Relaxed structures: Ti2W3

In Ti2W3, every W atom was replaced by Nb or Ta. Each began in the structure of Ti2W3, and the atoms and the lattice relaxed within its symmetry.

Ti2W3 (R-3m), relaxed in LDA (VASP):
{"group": "R-3m", "cell": {"a": 4.423, "c": 13.535}, "sites": [["Ti", "6c", 0, 0, 0.2026], ["W", "3a", 0, 0, 0], ["W", "6c", 0, 0, 0.4026]]}

Ti2Nb3 (R-3m), relaxed in PBEsol (our DFT code):
{"group": "R-3m", "cell": {"a": 4.618, "c": 13.871}, "sites": [["Nb", "3a", 0, 0, 0], ["Nb", "6c", 0, 0, 0.4058], ["Ti", "6c", 0, 0, 0.202]]}

Ti2Nb3 (R-3m), relaxed in LDA (VASP):
{"group": "R-3m", "cell": {"a": 4.581, "c": 13.689}, "sites": [["Nb", "3a", 0, 0, 0], ["Nb", "6c", 0, 0, 0.4057], ["Ti", "6c", 0, 0, 0.2018]]}

Ti2Ta3 (R-3m), relaxed in PBEsol (our DFT code):
{"group": "R-3m", "cell": {"a": 4.589, "c": 14.109}, "sites": [["Ta", "3a", 0, 0, 0], ["Ta", "6c", 0, 0, 0.4025], ["Ti", "6c", 0, 0, 0.1997]]}

Ti2Ta3 (R-3m), relaxed in LDA (VASP):
{"group": "R-3m", "cell": {"a": 4.552, "c": 13.961}, "sites": [["Ta", "3a", 0, 0, 0], ["Ta", "6c", 0, 0, 0.403], ["Ti", "6c", 0, 0, 0.1996]]}

Ti2Nb3 (R-3m), held on the lattice of Ti2W3, relaxed in r2SCAN (our DFT code):
{"group": "R-3m", "cell": {"a": 4.486, "c": 13.719}, "sites": [["Nb", "3a", 0, 0, 0], ["Nb", "6c", 0, 0, 0.4063], ["Ti", "6c", 0, 0, 0.2023]]}

Ti2Nb3 (R-3m), held on the lattice of Ti2W3, relaxed in PBEsol (our DFT code):
{"group": "R-3m", "cell": {"a": 4.454, "c": 13.63}, "sites": [["Nb", "3a", 0, 0, 0], ["Nb", "6c", 0, 0, 0.4056], ["Ti", "6c", 0, 0, 0.202]]}

Ti2Nb3 (R-3m), held on the lattice of Ti2W3, relaxed in LDA (VASP):
{"group": "R-3m", "cell": {"a": 4.423, "c": 13.536}, "sites": [["Nb", "3a", 0, 0, 0], ["Nb", "6c", 0, 0, 0.4056], ["Ti", "6c", 0, 0, 0.2019]]}
